Relaxed surfaces of FeCo2B3 (Pnma)

Miller indices refer to the conventional cell with roughly a = 5.3 Å, b = 9.0 Å, c = 4.0 Å. A slab's termination, or an adsorbate's site, needn't be the most stable one. Unless it was free, the lattice is the bulk crystal's, which may come from another functional.

A (110) slab (36 B, 24 Co and 12 Fe atoms, net moment 20.7 μB), relaxed in r2SCAN with the first 28 atoms held:
72
Lattice="3.9038 0 0 0 10.4185 0 0 0 27.9078" pbc="T T F"
B 0.462 0.701 11.532
Co 3.432 4.242 11.624
Fe 1.455 2.55 11.731
B 2.414 6.102 11.859
B 1.49 4.614 12.294
Fe 2.449 8.166 12.422
Co 0.472 6.475 12.53
B 3.442 10.016 12.621
B 0.514 8.533 13.045
Co 3.432 1.635 13.157
Co 1.48 0.003 13.273
B 2.466 3.523 13.385
B 1.49 2.04 13.809
Co 2.424 5.581 13.9
Fe 0.497 3.89 14.007
B 3.442 7.442 14.136
B 0.462 5.954 14.571
Fe 3.407 9.506 14.699
Co 1.48 7.815 14.806
B 2.414 0.937 14.898
B 1.438 9.872 15.322
Co 2.424 2.975 15.434
Co 0.472 1.342 15.55
B 3.39 4.863 15.661
B 0.462 3.38 16.086
Co 3.432 6.921 16.177
Fe 1.455 5.229 16.284
B 2.414 8.781 16.412
Co 3.388 1.767 7.229
B 2.413 3.513 7.422
B 1.477 2.053 7.78
Fe 2.433 5.532 7.839
Co 0.483 3.877 8.04
B 3.411 7.391 8.143
B 0.476 5.936 8.327
B 2.383 0.755 8.637
Co 3.373 9.35 8.729
Co 1.458 7.705 8.769
B 1.435 9.739 9.141
Fe 0.487 1.168 9.402
Co 2.452 2.91 9.423
B 3.428 4.796 9.578
B 0.48 3.291 10.021
Fe 3.397 6.827 10.166
Co 1.462 5.16 10.252
B 2.39 8.694 10.358
Co 2.425 0.291 10.835
B 1.424 7.2 10.784
Co 0.476 9.084 11.005
B 3.412 2.169 11.096
B 1.509 7.309 16.853
Fe 2.435 0.403 16.985
B 3.415 2.274 17.147
Co 0.483 9.155 17.122
B 0.474 0.785 17.59
Co 3.411 4.316 17.704
Co 1.455 2.683 17.823
B 2.485 6.204 17.924
B 1.499 4.692 18.358
Fe 0.52 6.585 18.5
Co 2.447 8.327 18.543
B 3.397 10.139 18.789
Fe 3.395 1.772 19.22
Co 1.425 0.135 19.252
B 0.412 8.711 19.326
B 2.443 3.553 19.655
B 1.428 2.121 19.859
Co 2.453 5.616 19.906
Co 0.516 3.968 19.954
B 3.446 7.406 20.214
B 0.497 5.954 20.514
Fe 1.498 7.745 20.758

A (110) slab (36 B, 24 Co and 12 Fe atoms, net moment 19.1 μB), relaxed in r2SCAN with the first 30 atoms held:
72
Lattice="3.9038 0 0 0 10.4185 0 0 0 28.2249" pbc="T T F"
Co 3.432 9.374 11.396
Co 1.48 7.742 11.512
B 2.466 0.844 11.624
B 1.49 9.78 12.048
Co 2.424 2.902 12.139
Fe 0.497 1.211 12.246
B 3.442 4.762 12.374
B 0.462 3.275 12.81
Fe 3.407 6.827 12.938
Co 1.48 5.135 13.045
B 2.414 8.676 13.137
B 1.438 7.193 13.561
Co 2.424 0.295 13.673
Co 0.472 9.082 13.788
B 3.39 2.184 13.9
B 0.462 0.701 14.325
Co 3.432 4.242 14.416
Fe 1.455 2.55 14.523
B 2.414 6.102 14.651
B 1.49 4.614 15.087
Fe 2.449 8.166 15.215
Co 0.472 6.475 15.322
B 3.442 10.016 15.413
B 0.514 8.533 15.838
Co 3.432 1.635 15.95
Co 1.48 0.003 16.065
B 2.466 3.523 16.177
B 1.49 2.04 16.601
Co 2.424 5.581 16.693
Fe 0.497 3.89 16.8
B 2.504 8.927 7.405
Co 2.511 0.397 7.77
Fe 0.544 9.13 7.782
B 3.434 2.202 7.891
B 0.54 0.788 7.988
Fe 3.417 4.185 8.388
Co 1.481 2.511 8.545
B 2.435 6.004 8.627
B 1.467 4.566 8.873
Co 2.421 7.946 9.039
Co 0.478 6.356 9.285
B 3.398 9.914 9.346
B 0.461 8.378 9.73
Co 3.416 1.546 9.883
Fe 1.459 10.287 9.948
B 2.413 3.461 10.111
B 1.478 1.948 10.539
Fe 2.456 5.481 10.681
Co 0.482 3.807 10.781
B 3.438 7.345 10.874
B 0.525 5.857 11.292
B 3.421 7.425 16.916
B 0.454 5.931 17.348
Fe 3.41 9.456 17.498
Co 1.449 7.825 17.58
B 2.442 0.928 17.685
B 1.479 9.849 18.106
Co 2.439 2.959 18.211
Co 0.509 1.331 18.325
B 3.408 4.885 18.505
B 0.488 3.324 18.866
Co 3.418 6.958 18.943
Fe 1.466 5.326 19.11
B 2.468 8.699 19.428
B 1.447 7.294 19.594
Fe 2.477 0.322 19.7
Co 0.531 9.12 19.712
B 3.418 2.114 20.128
B 0.507 0.647 20.308
Co 3.414 4.139 20.385
Co 1.449 2.448 20.514
B 1.437 4.35 20.802

A (120) slab (48 B, 32 Co and 16 Fe atoms, net moment 29.7 μB), relaxed in r2SCAN with the first 40 atoms held:
96
Lattice="3.9038 0 0 0 13.8666 0 0 0 28.1474" pbc="T T F"
B 1.49 1.461 11.379
Fe 2.449 10.818 11.479
Co 1.48 13.227 11.542
B 2.414 8.683 11.624
B 0.514 11.368 11.947
Co 3.432 6.848 12.013
Co 0.472 9.255 12.136
B 3.39 4.735 12.202
B 1.49 7.421 12.524
Co 2.424 2.877 12.607
Fe 1.455 5.286 12.67
B 2.414 0.776 12.77
B 0.462 3.474 13.09
Fe 3.407 12.831 13.19
Co 0.472 1.373 13.252
B 3.442 10.696 13.335
Co 2.424 8.861 13.724
B 1.438 13.381 13.657
Co 1.48 11.268 13.846
B 2.466 6.748 13.912
B 0.462 9.434 14.235
Co 3.432 4.89 14.318
Fe 0.497 7.299 14.38
B 3.442 2.789 14.48
B 1.49 5.487 14.8
Fe 2.449 0.977 14.9
Co 1.48 3.386 14.963
B 2.414 12.709 15.046
B 0.514 1.528 15.368
Co 3.432 10.874 15.434
B 3.39 8.761 15.623
Co 0.472 13.281 15.557
B 1.49 11.447 15.946
Co 2.424 6.903 16.028
Fe 1.455 9.312 16.091
B 2.414 4.802 16.191
B 0.462 7.499 16.511
Fe 3.407 2.99 16.611
Co 0.472 5.399 16.674
B 3.442 0.855 16.756
B 2.466 12.244 7.256
Co 3.394 10.49 7.59
Fe 0.475 12.829 7.612
B 3.423 8.486 7.7
B 1.411 11.017 7.758
Fe 2.459 6.672 8.06
B 2.474 4.617 8.246
Co 1.477 9.023 8.217
B 0.5 7.218 8.378
Co 3.397 2.83 8.733
B 3.401 0.744 8.755
Co 0.495 5.158 8.769
B 1.461 3.361 8.918
Fe 1.462 1.285 9.218
Co 2.446 12.808 9.209
B 2.392 10.614 9.331
B 0.485 13.353 9.64
Fe 3.413 8.771 9.792
Co 0.473 11.213 9.806
B 3.443 6.647 9.899
Co 2.454 4.791 10.329
B 1.434 9.357 10.254
Co 1.475 7.233 10.419
B 2.435 2.705 10.479
B 0.482 5.408 10.821
Co 3.419 0.864 10.88
Fe 0.501 3.286 10.94
B 3.452 12.631 11.045
B 1.463 3.546 17.074
Co 2.435 12.895 17.152
Co 1.468 1.436 17.262
B 2.475 10.786 17.318
Co 3.423 8.927 17.748
B 0.465 13.479 17.698
Fe 0.498 11.36 17.777
B 3.417 6.811 17.864
B 1.518 9.537 18.23
Fe 2.442 5.003 18.35
Co 1.472 7.421 18.379
B 2.452 2.835 18.499
B 0.458 5.577 18.794
Co 3.435 1.037 18.866
Co 0.513 3.363 18.9
B 3.421 12.858 19.223
B 1.483 1.604 19.373
Co 2.435 11.043 19.37
Fe 1.466 13.404 19.572
B 2.47 9.036 19.816
B 0.487 11.562 19.872
Fe 3.428 7.226 19.963
Co 0.525 9.541 19.96
Co 2.436 3.443 20.435
B 3.397 5.167 20.378
Co 1.474 5.772 20.521
B 1.448 7.792 20.464
B 0.573 3.936 20.812

A (130) slab (48 B, 32 Co and 16 Fe atoms, net moment 29.3 μB), relaxed in r2SCAN:
96
Lattice="3.9038 0 0 0 18.2166 0 0 0 24.2252" pbc="T T F"
Fe 3.426 9.319 7.197
Co 3.448 15.543 7.338
Co 3.466 3.253 7.384
B 1.461 9.89 7.494
B 1.519 3.95 7.558
B 1.482 16.139 7.573
B 3.383 1.264 7.677
B 3.365 7.355 7.706
B 3.429 13.581 7.7
Fe 1.463 1.916 8.092
Co 1.461 7.979 8.149
Co 1.488 14.163 8.119
Co 2.432 5.642 8.33
Fe 2.431 11.764 8.251
Co 2.434 17.816 8.409
B 0.474 0.178 8.579
B 0.458 6.248 8.569
B 0.474 12.424 8.606
B 2.449 9.725 8.943
B 2.46 3.679 9.043
B 2.445 15.835 9.038
Fe 0.52 4.315 9.339
Co 0.493 10.436 9.253
Co 0.506 16.488 9.379
Co 3.426 1.917 9.739
Co 3.422 7.988 9.752
Fe 3.419 14.1 9.761
B 1.464 2.593 10.128
B 1.479 8.667 10.083
B 1.452 14.734 10.12
B 3.395 5.915 10.187
B 3.441 12.027 10.182
B 3.45 18.089 10.225
Fe 1.464 6.574 10.544
Co 1.47 0.549 10.59
Co 1.476 12.686 10.573
Co 2.438 10.314 10.935
Co 2.432 4.194 11.038
Fe 2.456 16.4 11.053
B 0.47 10.968 11.331
B 0.462 4.874 11.364
B 0.517 17.037 11.407
B 2.411 2.164 11.59
B 2.46 8.285 11.568
B 2.42 14.337 11.591
Fe 0.511 8.901 11.946
Co 0.47 2.833 11.996
Co 0.481 14.976 12
Co 3.434 6.531 12.23
Co 3.423 12.605 12.225
Fe 3.393 0.463 12.279
B 1.493 7.2 12.635
B 1.484 13.243 12.635
B 1.443 1.079 12.657
B 3.387 10.544 12.818
B 3.442 4.49 12.861
B 3.433 16.613 12.895
Co 1.472 5.17 13.187
Fe 1.448 11.181 13.173
Co 1.466 17.267 13.29
Co 2.434 8.815 13.635
Fe 2.44 2.79 13.682
Co 2.428 14.895 13.652
B 0.508 3.449 14.038
B 0.454 9.492 14
B 0.463 15.554 14.043
B 2.425 0.697 14.142
B 2.44 6.771 14.097
B 2.452 12.847 14.105
Co 0.482 1.376 14.473
Co 0.478 7.447 14.487
Fe 0.484 13.48 14.464
Co 3.398 11.092 14.847
Fe 3.384 5.049 14.886
Co 3.411 17.145 14.972
B 1.444 5.685 15.182
B 1.459 11.746 15.187
B 1.455 17.856 15.283
B 3.43 9.186 15.646
B 3.43 15.157 15.619
B 3.445 3.116 15.657
Co 1.47 9.765 15.816
Co 1.472 3.722 15.895
Fe 1.473 15.816 15.975
Co 2.443 1.385 16.076
Fe 2.441 7.448 16.133
Co 2.416 13.418 16.106
B 0.539 2.009 16.52
B 0.521 8.1 16.548
B 0.474 14 16.525
B 2.385 5.414 16.668
B 2.422 11.441 16.652
B 2.443 17.691 16.731
Co 0.437 6.111 16.841
Co 0.455 12.038 16.887
Fe 0.478 0.045 17.028

A (100) slab (24 B, 16 Co and 8 Fe atoms, net moment 8.8 μB), relaxed in r2SCAN:
48
Lattice="3.9038 0 0 0 8.9796 0 0 0 23.9783" pbc="T T F"
Fe 3.406 2.245 7.204
Co 3.406 5.245 7.274
Co 3.406 8.225 7.274
B 1.432 2.245 7.869
B 1.466 5.245 7.887
B 1.466 8.224 7.887
B 2.339 0.743 8.021
B 2.339 3.746 8.021
B 2.403 6.735 8.137
Co 0.508 0.751 8.941
Co 0.508 3.739 8.941
Fe 0.531 6.735 8.966
Fe 2.464 2.245 9.756
Co 2.455 5.213 9.756
Co 2.455 8.257 9.756
B 0.543 2.245 10.477
B 0.487 5.238 10.489
B 0.487 8.231 10.489
B 3.455 0.753 10.833
B 3.455 3.737 10.833
B 3.395 6.735 10.849
Co 1.486 0.736 11.614
Co 1.486 3.754 11.614
Fe 1.465 6.735 11.593
Fe 3.417 2.245 12.385
Co 3.438 5.226 12.364
Co 3.438 8.243 12.364
B 1.443 2.245 13.129
B 1.503 5.243 13.145
B 1.503 8.227 13.145
B 2.439 0.749 13.49
B 2.439 3.741 13.49
B 2.495 6.735 13.501
Co 0.504 0.723 14.223
Co 0.504 3.767 14.223
Fe 0.512 6.735 14.222
Fe 2.483 2.245 15.012
Co 2.46 5.241 15.037
Co 2.46 8.229 15.037
B 0.451 2.245 15.841
B 0.388 5.233 15.957
B 0.388 8.236 15.957
B 3.418 0.756 16.091
B 3.418 3.734 16.091
B 3.384 6.735 16.109
Co 1.454 0.755 16.704
Co 1.454 3.735 16.704
Fe 1.455 6.735 16.775
